Relaxed surfaces of ZrSn2 (Cmcm)

Miller indices refer to the conventional cell with roughly a = 4.1 Å, b = 16.4 Å, c = 4.0 Å. A slab's termination, or an adsorbate's site, needn't be the most stable one. Unless it was free, the lattice is the bulk crystal's, which may come from another functional.

A (010) slab (8 Sn and 4 Zr atoms), relaxed in r2SCAN:
12
Lattice="4.149 0 0 0 4.1941 0 0 0 28.8694" pbc="T T F"
Sn 0 3.146 7.491
Zr 2.074 1.049 8.155
Sn 0 1.049 10.449
Sn 2.074 3.146 10.452
Zr 0 3.146 12.798
Sn 2.074 1.049 13.392
Sn 2.074 3.146 15.477
Zr 0 1.049 16.071
Sn 2.074 1.049 18.417
Sn 0 3.146 18.421
Zr 2.074 3.146 20.714
Sn 0 1.049 21.378

A (021) slab (16 Sn and 8 Zr atoms), relaxed in r2SCAN:
24
Lattice="4.149 0 0 2.0745 9.0085 0 0 0 28.9578" pbc="T T F"
Sn 4.15 6.023 7.614
Sn 4.148 2.078 7.716
Zr 2.075 7.958 8.86
Zr 2.075 4.242 9.154
Sn 2.074 1.123 9.572
Sn 4.149 6.4 10.409
Sn 4.149 3.543 11.143
Sn 4.149 0.129 11.641
Zr 2.075 6.072 12.515
Zr 2.074 2.168 12.81
Sn 4.149 8.167 13.528
Sn 4.149 4.517 13.991
Sn 4.149 1.784 14.967
Sn 2.074 7.143 15.43
Zr 2.075 4.134 16.148
Zr 2.074 0.23 16.443
Sn 4.149 6.173 17.317
Sn 4.149 2.758 17.815
Sn 2.074 8.91 18.548
Sn 2.075 5.178 19.386
Zr 2.074 2.059 19.804
Zr 4.149 7.352 20.098
Sn 4.15 4.223 21.241
Sn 4.148 0.278 21.344

A (131) slab (20 Sn and 10 Zr atoms), relaxed in r2SCAN:
30
Lattice="5.8995 0 0 1.5227 9.118 0 0 0 25.6409" pbc="T T F"
Sn 6.628 5.318 7.374
Sn 5.085 8.749 7.43
Sn 2.155 8.751 7.444
Sn 5.013 2.89 7.581
Zr 2.052 2.445 7.815
Zr 3.657 5.835 7.963
Zr 5.036 0.923 10.139
Sn 3.616 3.85 10.119
Sn 2.121 7.263 10.132
Sn 5.099 7.292 10.146
Sn 2.087 1.304 10.412
Zr 6.525 4.438 10.382
Sn 0.621 2.522 12.695
Zr 3.599 8.557 12.672
Sn 2.11 5.826 12.83
Sn 5.057 5.784 12.811
Sn 6.546 9.088 12.945
Zr 3.568 3.054 12.969
Sn 3.557 1.188 15.228
Zr 6.541 7.172 15.259
Zr 0.608 1.569 15.502
Sn 2.068 4.318 15.495
Sn 5.046 4.347 15.509
Sn 3.551 7.761 15.522
Zr 3.51 5.776 17.678
Zr 3.593 0.047 17.825
Sn 2.154 8.72 18.06
Sn 2.082 2.861 18.211
Sn 5.012 2.859 18.197
Sn 6.439 6.293 18.267

A (001) slab (16 Sn and 8 Zr atoms), relaxed in r2SCAN:
24
Lattice="4.149 0 0 2.0745 7.9727 0 0 0 29.6793" pbc="T T F"
Sn 4.149 4.067 7.336
Sn 2.074 0.693 7.424
Zr 2.074 6.431 7.738
Sn 2.074 3.936 9.423
Zr 4.149 1.622 9.527
Sn 4.149 6.908 9.718
Sn 4.149 3.964 11.635
Sn 2.074 1.074 11.686
Zr 2.074 6.298 11.747
Zr 4.149 1.638 13.794
Sn 2.074 3.977 13.77
Sn 4.149 6.95 13.795
Sn 2.074 1.023 15.884
Sn 4.149 3.995 15.909
Zr 2.074 6.335 15.886
Zr 4.149 1.675 17.932
Sn 2.074 4.009 18.044
Sn 4.149 6.898 17.994
Sn 2.074 1.065 19.962
Zr 2.074 6.351 20.152
Sn 4.149 4.036 20.256
Zr 4.149 1.542 21.941
Sn 2.074 3.905 22.344
Sn 4.149 7.28 22.255

A (151) slab (20 Sn and 10 Zr atoms), relaxed in r2SCAN with the first 11 atoms held:
30
Lattice="5.8995 0 0 -1.3951 10.8599 0 0 0 25.3335" pbc="T T F"
Sn 3.663 5.113 10.913
Zr 0.714 5.572 11.337
Sn -0.745 8.277 11.831
Sn 2.204 8.28 11.833
Zr 2.141 0.126 12.327
Sn 5.09 0.585 12.751
Sn 0.682 3.11 13.078
Zr 3.631 3.569 13.503
Sn -0.777 6.277 13.999
Sn 2.172 6.275 13.996
Zr 3.663 8.983 14.492
Sn 3.746 2.013 7.467
Sn 0.698 1.739 7.581
Sn 5.057 4.845 8.184
Zr 2.098 4.379 8.389
Sn 0.798 7.23 8.626
Zr 3.718 7.559 9.277
Sn -0.71 10.32 9.455
Sn 2.247 10.401 9.516
Zr 5.057 2.27 10.346
Sn 2.132 2.536 10.598
Sn 0.679 9.542 14.823
Sn 3.667 1.306 15.43
Zr 0.714 1.498 15.524
Sn 2.186 4.203 16.378
Sn 5.144 4.205 16.371
Zr 0.697 7.081 16.512
Sn 3.669 7.304 17.201
Zr 2.274 9.929 17.243
Sn -0.694 9.84 17.53

A (061) slab (20 Sn and 10 Zr atoms), relaxed in r2SCAN:
30
Lattice="4.149 0 0 2.0745 14.8955 0 0 0 25.1048" pbc="T T F"
Sn 4.149 5.838 7.565
Sn 2.074 10.651 7.717
Zr 2.074 0.611 8.083
Sn 2.074 13.484 8.077
Sn 2.074 3.784 8.192
Zr 4.149 8.652 8.701
Sn 4.149 2.103 9.735
Sn 2.074 6.934 9.84
Zr 4.149 12.171 9.946
Sn 2.074 9.985 10.578
Zr 4.149 4.982 10.701
Sn 2.074 0.276 10.937
Sn 2.074 13.321 11.974
Zr 4.149 8.526 12.183
Sn 2.074 3.532 12.274
Sn 2.074 6.452 12.831
Zr 4.149 1.457 12.922
Sn 4.149 11.558 13.131
Sn 2.074 9.707 14.167
Zr 4.149 5.002 14.404
Sn 4.149 14.894 14.527
Zr 2.074 12.708 15.159
Sn 2.074 3.049 15.264
Sn 4.149 7.881 15.37
Zr 4.149 1.332 16.404
Sn 2.074 6.199 16.913
Zr 2.074 9.373 17.021
Sn 4.149 11.396 17.028
Sn 4.149 14.228 17.387
Sn 4.149 4.145 17.54

A (010) slab with N added as an adsorbate (1 N, 8 Sn and 4 Zr atoms), relaxed in RPBE with the first 8 atoms held:
13
Lattice="4.2107 4.2758 0 -4.2107 4.2758 0 0 0 20.8619" pbc="T T F"
Sn 0 3.207 6.205
Sn 0 7.483 6.205
Zr -2.105 5.345 6.846
Zr 2.105 5.345 6.846
Sn 0 1.069 9.184
Sn -2.105 3.207 9.178
Sn 2.105 3.207 9.178
Sn 0 5.345 9.184
Zr -0.017 2.757 11.678
Zr -0.009 7.946 11.681
Sn 1.568 5.349 12.095
Sn -1.582 5.355 12.309
N 0.352 1.079 12.743

A (010) slab with N added as an adsorbate (1 N, 8 Sn and 4 Zr atoms), relaxed in RPBE with the first 8 atoms held:
13
Lattice="4.2107 4.2758 0 -4.2107 4.2758 0 0 0 20.8619" pbc="T T F"
Sn 0 3.207 6.205
Sn 0 7.483 6.205
Zr -2.105 5.345 6.846
Zr 2.105 5.345 6.846
Sn 0 1.069 9.184
Sn -2.105 3.207 9.178
Sn 2.105 3.207 9.178
Sn 0 5.345 9.184
Zr 0 2.768 11.671
Zr 0 7.948 11.683
Sn -1.571 5.358 12.211
Sn 1.571 5.358 12.211
N 0 1.086 12.766

A (010) slab (8 Sn and 4 Zr atoms), relaxed in RPBE with the first 8 atoms held:
12
Lattice="4.2107 4.2758 0 -4.2107 4.2758 0 0 0 20.8619" pbc="T T F"
Sn 0 3.207 6.205
Sn 0 7.483 6.205
Zr -2.105 5.345 6.846
Zr 2.105 5.345 6.846
Sn 0 1.069 9.184
Sn -2.105 3.207 9.178
Sn 2.105 3.207 9.178
Sn 0 5.345 9.184
Zr 0.006 3.205 11.518
Zr 0.006 7.483 11.518
Sn -2.095 5.344 12.138
Sn 2.111 5.344 12.139
